Relaxed surfaces of Hf3GaN (Cmcm)

Miller indices refer to the conventional cell with roughly a = 3.3 Å, b = 11.3 Å, c = 8.8 Å. A slab's termination, or an adsorbate's site, needn't be the most stable one. Unless it was free, the lattice is the bulk crystal's, which may come from another functional.

A (130) slab (8 Ga, 24 Hf and 8 N atoms), relaxed in RPBE:
40
Lattice="7.62 0 0 0 8.8175 0 0 0 23.7655" pbc="T T F"
Ga 2.062 6.613 7.48
Hf 7.453 4.821 7.889
Hf 4.846 6.613 7.878
Hf 7.453 8.406 7.889
N 5.329 0.009 8.082
Ga 0.94 2.204 8.079
N 5.329 4.4 8.082
Hf 3.189 0.474 8.486
Hf 3.189 3.935 8.486
Hf 5.776 2.204 8.603
Ga 0.003 6.613 9.983
Hf 2.815 6.613 10.294
Hf 5.388 4.817 10.379
Hf 5.388 8.409 10.379
N 3.147 0.024 10.677
N 3.147 4.384 10.677
Hf 0.939 0.475 10.809
Hf 0.939 3.934 10.809
Hf 3.625 2.204 11.056
Ga 6.387 2.204 11.263
Ga 5.274 6.613 12.502
Hf 0.416 6.613 12.71
Hf 3.103 4.884 12.956
Hf 3.103 8.342 12.956
N 0.895 4.433 13.089
N 0.895 8.793 13.089
Hf 6.274 0.409 13.387
Hf 6.274 4 13.387
Hf 1.227 2.204 13.471
Ga 4.038 2.204 13.782
Hf 5.886 6.613 15.163
Hf 0.853 4.883 15.279
Hf 0.853 8.343 15.279
N 6.333 4.418 15.683
Ga 3.102 6.613 15.687
N 6.333 8.808 15.683
Hf 4.209 0.412 15.876
Hf 6.816 2.204 15.887
Hf 4.209 3.997 15.876
Ga 1.979 2.204 16.285

A (130) slab with CO added as an adsorbate (1 C, 8 Ga, 24 Hf, 8 N and 1 O atoms), relaxed in RPBE with the first 20 atoms held:
42
Lattice="7.62 0 0 0 8.8175 0 0 0 23.7655" pbc="T T F"
Ga 2.062 6.613 6.23
Hf 7.453 4.821 6.639
Hf 4.846 6.613 6.628
Hf 7.453 8.406 6.639
N 5.329 0.009 6.832
Ga 0.94 2.204 6.829
N 5.329 4.4 6.832
Hf 3.189 0.474 7.236
Hf 3.189 3.935 7.236
Hf 5.776 2.204 7.353
Ga 0.003 6.613 8.733
Hf 2.815 6.613 9.044
Hf 5.388 4.817 9.129
Hf 5.388 8.409 9.129
N 3.147 0.024 9.427
N 3.147 4.384 9.427
Hf 0.939 0.475 9.559
Hf 0.939 3.934 9.559
Hf 3.625 2.204 9.806
Ga 6.387 2.204 10.013
Ga 5.271 6.614 11.259
Hf 0.435 6.609 11.462
Hf 3.096 4.865 11.684
Hf 3.1 8.365 11.667
N 0.895 8.799 11.843
N 0.89 4.415 11.853
Hf 6.284 0.398 12.115
Hf 6.284 4.005 12.121
Hf 1.262 2.201 12.197
Ga 4.085 2.218 12.542
Hf 5.883 6.616 13.898
Hf 0.832 4.836 14.044
Hf 0.833 8.373 14.03
Ga 3.065 6.61 14.342
N 6.306 4.428 14.385
N 6.324 8.77 14.395
Hf 4.178 0.413 14.714
Hf 6.666 2.177 14.677
Hf 4.176 4.06 14.76
Ga 1.835 2.146 15.048
C 4.512 2.085 15.939
O 4.673 3.151 16.673

A (130) slab (8 Ga, 24 Hf and 8 N atoms), relaxed in r2SCAN:
40
Lattice="7.5258 0 0 0 8.7037 0 0 0 23.669" pbc="T T F"
Ga 2.032 6.528 7.515
Hf 7.363 4.759 7.874
Hf 4.78 6.528 7.867
Hf 7.363 8.296 7.874
N 5.258 0.007 8.088
Ga 0.919 2.176 8.12
N 5.258 4.345 8.088
Hf 3.14 0.472 8.475
Hf 3.14 3.88 8.475
Hf 5.703 2.176 8.605
Ga 7.508 6.528 9.944
Hf 2.757 6.528 10.26
Hf 5.311 4.756 10.353
Hf 5.311 8.299 10.353
N 3.087 0.025 10.639
N 3.087 4.326 10.639
Hf 0.904 0.47 10.769
Hf 0.904 3.882 10.769
Hf 3.573 2.176 11.028
Ga 6.296 2.176 11.227
Ga 5.178 6.528 12.442
Hf 0.375 6.528 12.641
Hf 3.045 4.822 12.9
Hf 3.045 8.234 12.9
N 0.862 4.377 13.03
N 0.862 8.678 13.03
Hf 6.163 0.404 13.316
Hf 6.163 3.948 13.316
Hf 1.191 2.176 13.409
Ga 3.966 2.176 13.725
Hf 5.771 6.528 15.064
Hf 0.809 4.824 15.194
Hf 0.809 8.232 15.194
Ga 3.029 6.528 15.549
N 6.216 4.358 15.581
N 6.216 8.697 15.581
Hf 4.111 0.407 15.795
Hf 6.694 2.176 15.803
Hf 4.111 3.944 15.795
Ga 1.916 2.176 16.154

A (130) slab with CO added as an adsorbate (1 C, 8 Ga, 24 Hf, 8 N and 1 O atoms), relaxed in r2SCAN with the first 20 atoms held:
42
Lattice="7.5258 0 0 0 8.7037 0 0 0 23.669" pbc="T T F"
Ga 2.032 6.528 6.265
Hf 7.363 4.759 6.624
Hf 4.78 6.528 6.617
Hf 7.363 8.296 6.624
N 5.258 0.007 6.838
N 5.258 4.345 6.838
Ga 0.919 2.176 6.87
Hf 3.14 0.472 7.225
Hf 3.14 3.88 7.225
Hf 5.703 2.176 7.355
Ga 7.508 6.528 8.694
Hf 2.757 6.528 9.01
Hf 5.311 4.756 9.103
Hf 5.311 8.299 9.103
N 3.087 0.025 9.389
N 3.087 4.326 9.389
Hf 0.904 0.47 9.519
Hf 0.904 3.882 9.519
Hf 3.573 2.176 9.778
Ga 6.296 2.176 9.977
Ga 5.181 6.532 11.192
Hf 0.391 6.527 11.394
Hf 3.044 4.8 11.632
Hf 3.036 8.251 11.609
N 0.85 4.361 11.804
N 0.857 8.692 11.797
Hf 6.175 0.405 12.055
Hf 6.167 3.944 12.053
Hf 1.248 2.176 12.151
Ga 4.019 2.183 12.462
Hf 5.756 6.522 13.795
Hf 0.782 4.772 13.971
Hf 0.779 8.268 13.964
Ga 2.974 6.513 14.211
N 6.191 4.387 14.267
N 6.19 8.666 14.277
Hf 4.05 0.376 14.597
Hf 4.056 4.004 14.623
Hf 6.49 2.169 14.683
Ga 1.742 2.149 14.966
C 4.428 2.009 15.779
O 4.919 3.054 16.389
